Relaxed structures from a DFT study of these cases:
- SiCl4 adsorbed on bare Si0.5Ge0.5(100), with buckled dimers (p(2×2))
- the reaction SiCl4 → SiCl3* + Cl* on bare Si0.5Ge0.5(100), with buckled dimers (p(2×2))

They can include metastable forms and reference structures, such as a clean host or a free molecule. Learned potentials proposed many of the starting structures, and made any amorphous part.

A slab (Cl4Ge28H16Si29), relaxed in r2SCAN+rVV10 with the first 32 atoms held:
77
Lattice="11.0667 0 0 0 11.0667 0 0 0 27.5" pbc="T T F"
H 3.598 0.842 6.015
H 9.121 0.841 6.006
H 4.704 1.916 6.021
H 10.257 1.954 6.036
H 0.807 3.582 6.037
H 6.372 3.599 6.017
H 1.93 4.685 6.029
H 7.483 4.721 6.046
H 9.133 6.326 6.044
H 3.584 6.371 6
H 4.724 7.488 6.036
H 10.237 7.505 6.044
H 0.831 9.102 6.049
H 6.342 9.119 6.042
H 1.928 10.234 6.017
H 7.467 10.225 6.018
Ge 2.767 0 6.959
Ge 8.3 0 6.959
Si 0 2.767 6.959
Ge 5.533 2.767 6.959
Ge 2.767 5.533 6.959
Si 8.3 5.533 6.959
Si 0 8.3 6.959
Si 5.533 8.3 6.959
Si 1.383 1.383 8.343
Ge 6.917 1.383 8.343
Si 4.15 4.15 8.343
Ge 9.683 4.15 8.343
Si 1.383 6.917 8.343
Si 6.917 6.917 8.343
Ge 4.15 9.683 8.343
Ge 9.683 9.683 8.343
Si 2.711 2.829 9.673
Si 0.043 5.525 9.701
Ge 5.545 5.516 9.724
Ge 2.772 8.251 9.739
Si 8.241 8.327 9.687
Si 5.538 11.064 9.718
Ge 0.008 0.031 9.764
Ge 8.348 2.715 9.786
Ge 4.097 1.409 10.985
Ge 9.646 6.918 10.97
Si 1.422 9.68 11.044
Si 1.351 4.147 11.138
Si 6.955 4.136 11.055
Si 9.731 1.379 11.239
Ge 4.183 6.897 11.229
Ge 6.887 9.687 11.176
Si 8.284 5.542 12.345
Ge 5.537 2.779 12.413
Ge 11.056 8.325 12.386
Si 2.769 11.051 12.355
Si 0.038 2.768 12.574
Ge 2.727 5.492 12.629
Si 5.539 8.304 12.638
Ge 8.34 11.055 12.653
Si 1.478 1.325 13.826
Si 7.022 6.874 13.837
Ge 9.61 4.199 13.873
Si 4.058 9.732 13.85
Ge 6.987 1.529 14.037
Ge 4.061 3.985 14.047
Ge 1.446 7.084 14.014
Si 9.634 9.509 13.982
Si 4.86 0.698 14.633
Si 0.636 10.36 14.597
Si 6.178 4.849 14.664
Si 10.385 6.303 14.656
Ge 3.111 2.17 15.515
Ge 8.65 7.815 15.475
Ge 2.386 8.887 15.491
Ge 7.903 3.322 15.558
Cl 5.34 6.806 17.244
Cl 2.319 5.448 17.36
Si 4.098 5.6 18.31
Cl 4.956 3.779 18.467
Cl 3.819 6.398 20.142

A slab (Cl4Ge28H16Si29), relaxed in r2SCAN+rVV10 with the first 32 atoms held:
77
Lattice="11.0667 0 0 0 11.0667 0 0 0 27.5" pbc="T T F"
H 3.598 0.842 6.015
H 9.121 0.841 6.006
H 4.704 1.916 6.021
H 10.257 1.954 6.036
H 0.807 3.582 6.037
H 6.372 3.599 6.017
H 1.93 4.685 6.029
H 7.483 4.721 6.046
H 9.133 6.326 6.044
H 3.584 6.371 6
H 4.724 7.488 6.036
H 10.237 7.505 6.044
H 0.831 9.102 6.049
H 6.342 9.119 6.042
H 1.928 10.234 6.017
H 7.467 10.225 6.018
Ge 2.767 0 6.959
Ge 8.3 0 6.959
Si 0 2.767 6.959
Ge 5.533 2.767 6.959
Ge 2.767 5.533 6.959
Si 8.3 5.533 6.959
Si 0 8.3 6.959
Si 5.533 8.3 6.959
Si 1.383 1.383 8.343
Ge 6.917 1.383 8.343
Si 4.15 4.15 8.343
Ge 9.683 4.15 8.343
Si 1.383 6.917 8.343
Si 6.917 6.917 8.343
Ge 4.15 9.683 8.343
Ge 9.683 9.683 8.343
Si 2.711 2.829 9.669
Si 0.042 5.525 9.702
Ge 5.546 5.515 9.723
Ge 2.772 8.252 9.741
Si 8.241 8.328 9.685
Si 5.539 11.063 9.718
Ge 0.006 0.029 9.763
Ge 8.349 2.715 9.789
Ge 4.096 1.411 10.98
Ge 9.641 6.918 10.969
Si 1.416 9.679 11.046
Si 1.352 4.143 11.135
Si 6.954 4.138 11.059
Si 9.733 1.374 11.241
Ge 4.187 6.898 11.228
Ge 6.891 9.688 11.176
Si 2.764 11.057 12.348
Ge 5.546 2.767 12.412
Si 8.277 5.548 12.35
Ge 11.056 8.316 12.388
Si 0.046 2.759 12.572
Ge 2.734 5.483 12.621
Si 5.542 8.309 12.637
Ge 8.348 11.046 12.66
Si 1.485 1.324 13.84
Si 4.054 9.744 13.829
Ge 9.62 4.2 13.854
Si 7.017 6.885 13.854
Ge 6.99 1.523 14.035
Ge 4.061 3.975 14.047
Ge 1.459 7.074 14.008
Si 9.641 9.498 13.991
Si 6.183 4.841 14.627
Si 10.399 6.294 14.647
Si 0.647 10.351 14.603
Si 4.868 0.69 14.666
Ge 3.111 2.179 15.542
Ge 7.904 3.338 15.524
Ge 8.669 7.8 15.487
Ge 2.405 8.878 15.478
Cl 5.724 9.849 17.222
Cl 8.751 0.128 17.373
Si 6.971 11.023 18.318
Cl 6.118 1.775 18.52
Cl 7.248 10.178 20.129

A slab (Cl4Ge28H16Si29), relaxed in r2SCAN+rVV10 with the first 32 atoms held:
77
Lattice="11.0667 0 0 0 11.0667 0 0 0 27.5" pbc="T T F"
H 3.598 0.842 6.015
H 9.121 0.841 6.006
H 4.704 1.916 6.021
H 10.257 1.954 6.036
H 0.807 3.582 6.037
H 6.372 3.599 6.017
H 1.93 4.685 6.029
H 7.483 4.721 6.046
H 9.133 6.326 6.044
H 3.584 6.371 6
H 4.724 7.488 6.036
H 10.237 7.505 6.044
H 0.831 9.102 6.049
H 6.342 9.119 6.042
H 1.928 10.234 6.017
H 7.467 10.225 6.018
Ge 2.767 0 6.959
Ge 8.3 0 6.959
Si 0 2.767 6.959
Ge 5.533 2.767 6.959
Ge 2.767 5.533 6.959
Si 8.3 5.533 6.959
Si 0 8.3 6.959
Si 5.533 8.3 6.959
Si 1.383 1.383 8.343
Ge 6.917 1.383 8.343
Si 4.15 4.15 8.343
Ge 9.683 4.15 8.343
Si 1.383 6.917 8.343
Si 6.917 6.917 8.343
Ge 4.15 9.683 8.343
Ge 9.683 9.683 8.343
Si 2.712 2.822 9.67
Si 0.043 5.514 9.698
Ge 5.549 5.513 9.728
Ge 2.762 8.268 9.737
Si 8.253 8.317 9.686
Si 5.54 11.063 9.72
Ge 11.063 0.042 9.762
Ge 8.352 2.717 9.793
Ge 4.095 1.407 10.988
Ge 9.65 6.897 10.975
Si 1.4 9.689 11.042
Si 1.343 4.126 11.133
Si 6.958 4.133 11.069
Ge 4.177 6.912 11.213
Ge 6.914 9.7 11.166
Si 9.731 1.384 11.259
Si 2.714 0.03 12.347
Ge 5.537 2.77 12.42
Si 8.275 5.545 12.371
Ge 11.024 8.336 12.357
Si 0.047 2.761 12.612
Ge 2.735 5.476 12.587
Si 5.56 8.311 12.603
Ge 8.356 11.047 12.68
Si 4.13 9.821 13.756
Si 1.498 1.338 13.897
Ge 9.592 4.181 13.901
Si 7.033 6.926 13.855
Ge 1.344 6.983 13.932
Ge 4.081 4.021 14.031
Si 9.717 9.511 13.962
Ge 6.993 1.529 14.057
Si 6.181 4.902 14.631
Si 4.848 0.779 14.672
Si 10.287 6.297 14.696
Ge 2.292 8.954 15.043
Si 0.456 10.6 15.05
Ge 3.118 2.265 15.544
Ge 7.854 3.355 15.55
Ge 8.634 7.891 15.493
Cl 3.074 8.427 17.016
Cl 8.985 0.536 17.338
Si 10.896 10.849 17.286
Cl 10.837 9.033 18.224
Cl 1.028 1.025 18.373

A slab (Cl4Ge28H16Si29), relaxed in r2SCAN+rVV10 with the first 32 atoms held:
77
Lattice="11.0667 0 0 0 11.0667 0 0 0 27.5" pbc="T T F"
H 3.598 0.842 6.015
H 9.121 0.841 6.006
H 4.704 1.916 6.021
H 10.257 1.954 6.036
H 0.807 3.582 6.037
H 6.372 3.599 6.017
H 1.93 4.685 6.029
H 7.483 4.721 6.046
H 9.133 6.326 6.044
H 3.584 6.371 6
H 4.724 7.488 6.036
H 10.237 7.505 6.044
H 0.831 9.102 6.049
H 6.342 9.119 6.042
H 1.928 10.234 6.017
H 7.467 10.225 6.018
Ge 2.767 0 6.959
Ge 8.3 0 6.959
Si 0 2.767 6.959
Ge 5.533 2.767 6.959
Ge 2.767 5.533 6.959
Si 8.3 5.533 6.959
Si 0 8.3 6.959
Si 5.533 8.3 6.959
Si 1.383 1.383 8.343
Ge 6.917 1.383 8.343
Si 4.15 4.15 8.343
Ge 9.683 4.15 8.343
Si 1.383 6.917 8.343
Si 6.917 6.917 8.343
Ge 4.15 9.683 8.343
Ge 9.683 9.683 8.343
Si 2.71 2.829 9.672
Si 0.041 5.527 9.703
Ge 5.545 5.517 9.723
Ge 2.771 8.252 9.739
Si 8.242 8.327 9.688
Si 5.541 11.063 9.717
Ge 0.008 0.03 9.764
Ge 8.35 2.713 9.786
Ge 4.101 1.41 10.979
Ge 9.645 6.92 10.977
Si 1.42 9.678 11.046
Si 1.348 4.146 11.136
Si 6.958 4.14 11.052
Si 9.73 1.375 11.24
Ge 4.183 6.9 11.227
Ge 6.888 9.688 11.176
Si 2.774 11.053 12.347
Ge 5.543 2.779 12.404
Si 8.281 5.54 12.352
Ge 11.054 8.328 12.395
Si 0.04 2.761 12.573
Ge 2.723 5.496 12.621
Si 5.536 8.309 12.637
Ge 8.342 11.051 12.66
Si 1.486 1.317 13.816
Si 7.011 6.877 13.842
Ge 9.613 4.191 13.871
Si 4.054 9.736 13.851
Ge 6.982 1.527 14.033
Ge 4.054 3.987 14.037
Ge 1.452 7.085 14.018
Si 9.634 9.505 13.993
Si 4.853 0.702 14.639
Si 6.174 4.841 14.632
Si 10.39 6.296 14.644
Si 0.633 10.364 14.627
Ge 3.104 2.182 15.51
Ge 7.888 3.329 15.538
Ge 8.655 7.794 15.476
Ge 2.398 8.881 15.511
Cl 10.825 1.22 17.18
Cl 7.804 10.955 17.437
Si 9.612 0.058 18.326
Cl 10.467 9.306 18.516
Cl 9.397 0.918 20.138

A slab (Cl4Ge28H16Si29), relaxed in r2SCAN+rVV10 with the first 32 atoms held:
77
Lattice="11.0667 0 0 0 11.0667 0 0 0 27.5" pbc="T T F"
H 3.598 0.842 6.015
H 9.121 0.841 6.005
H 4.704 1.916 6.021
H 10.257 1.954 6.036
H 0.807 3.582 6.037
H 6.372 3.599 6.016
H 1.93 4.685 6.029
H 7.483 4.721 6.046
H 9.133 6.326 6.044
H 3.584 6.371 6
H 4.724 7.489 6.036
H 10.237 7.505 6.044
H 0.831 9.102 6.049
H 6.342 9.119 6.042
H 1.928 10.234 6.016
H 7.467 10.225 6.018
Ge 2.767 0 6.959
Ge 8.3 0 6.959
Si 0 2.767 6.959
Ge 5.533 2.767 6.959
Ge 2.767 5.533 6.959
Si 8.3 5.533 6.959
Si 0 8.3 6.959
Si 5.533 8.3 6.959
Si 1.383 1.383 8.343
Ge 6.917 1.383 8.343
Si 4.15 4.15 8.343
Ge 9.683 4.15 8.343
Si 1.383 6.917 8.343
Si 6.917 6.917 8.343
Ge 4.15 9.683 8.343
Ge 9.683 9.683 8.343
Si 2.711 2.829 9.673
Si 0.043 5.526 9.701
Ge 5.545 5.516 9.724
Ge 2.773 8.251 9.739
Si 8.241 8.327 9.686
Si 5.538 11.064 9.718
Ge 0.008 0.032 9.764
Ge 8.349 2.714 9.785
Ge 4.099 1.411 10.986
Ge 9.647 6.92 10.971
Si 1.423 9.68 11.043
Si 1.35 4.147 11.138
Si 6.957 4.138 11.055
Si 9.731 1.378 11.238
Ge 4.182 6.896 11.229
Ge 6.886 9.687 11.175
Si 8.286 5.542 12.345
Ge 5.54 2.782 12.414
Ge 11.058 8.326 12.387
Si 2.771 11.051 12.354
Si 0.036 2.768 12.573
Ge 2.725 5.492 12.629
Si 5.538 8.302 12.638
Ge 8.339 11.054 12.653
Si 1.474 1.322 13.824
Si 7.02 6.87 13.836
Ge 9.609 4.197 13.875
Si 4.058 9.729 13.851
Ge 6.986 1.528 14.037
Ge 4.057 3.983 14.049
Ge 1.446 7.084 14.015
Si 9.629 9.506 13.984
Si 4.86 0.695 14.634
Si 0.63 10.358 14.597
Si 6.173 4.846 14.665
Si 10.384 6.301 14.656
Ge 3.109 2.164 15.514
Ge 8.648 7.81 15.475
Ge 2.383 8.888 15.492
Ge 7.901 3.321 15.559
Cl 5.351 6.826 17.251
Cl 2.331 5.46 17.352
Si 4.108 5.61 18.305
Cl 4.967 3.788 18.451
Cl 3.825 6.392 20.143

A slab (Cl4Ge28H16Si29), relaxed in r2SCAN+rVV10 with the first 32 atoms held:
77
Lattice="11.0667 0 0 0 11.0667 0 0 0 27.5" pbc="T T F"
H 3.598 0.842 6.015
H 9.121 0.841 6.006
H 4.704 1.916 6.021
H 10.257 1.954 6.036
H 0.807 3.582 6.037
H 6.372 3.599 6.017
H 1.93 4.685 6.029
H 7.483 4.721 6.046
H 9.133 6.326 6.044
H 3.584 6.371 6
H 4.724 7.488 6.036
H 10.237 7.505 6.044
H 0.831 9.102 6.049
H 6.342 9.119 6.042
H 1.928 10.234 6.017
H 7.467 10.225 6.018
Ge 2.767 0 6.959
Ge 8.3 0 6.959
Si 0 2.767 6.959
Ge 5.533 2.767 6.959
Ge 2.767 5.533 6.959
Si 8.3 5.533 6.959
Si 0 8.3 6.959
Si 5.533 8.3 6.959
Si 1.383 1.383 8.343
Ge 6.917 1.383 8.343
Si 4.15 4.15 8.343
Ge 9.683 4.15 8.343
Si 1.383 6.917 8.343
Si 6.917 6.917 8.343
Ge 4.15 9.683 8.343
Ge 9.683 9.683 8.343
Si 5.533 0 9.722
Si 2.709 2.827 9.677
Si 0.049 5.515 9.701
Ge 5.544 5.519 9.722
Ge 2.766 8.26 9.74
Si 8.248 8.316 9.684
Ge 0.007 0.036 9.758
Ge 8.348 2.719 9.783
Ge 4.098 1.417 11
Ge 9.657 6.915 10.966
Si 1.417 9.697 11.046
Si 6.958 4.145 11.053
Si 9.735 1.385 11.232
Si 1.352 4.136 11.151
Ge 4.171 6.894 11.223
Ge 6.889 9.675 11.167
Si 8.323 5.512 12.338
Ge 5.556 2.786 12.416
Ge 0.027 8.298 12.355
Si 2.77 11.054 12.376
Si 0.031 2.756 12.596
Ge 2.724 5.496 12.637
Si 5.521 8.309 12.629
Ge 8.328 11.065 12.628
Si 6.966 6.811 13.791
Si 1.504 1.349 13.869
Ge 9.583 4.171 13.885
Si 9.738 9.588 13.9
Si 4.031 9.703 13.871
Ge 6.959 1.5 14.03
Ge 1.373 7.063 13.974
Ge 4.075 3.995 14.057
Si 0.735 10.361 14.644
Si 4.84 0.667 14.658
Si 6.21 4.775 14.697
Si 10.594 6 15.067
Ge 8.822 7.692 15.059
Ge 3.136 2.2 15.544
Ge 2.396 8.793 15.506
Ge 7.922 3.243 15.57
Cl 11.018 5.494 17.037
Cl 6.585 9.716 17.069
Si 8.064 8.289 17.204
Cl 7.252 6.663 18.144
Cl 9.568 9.062 18.344
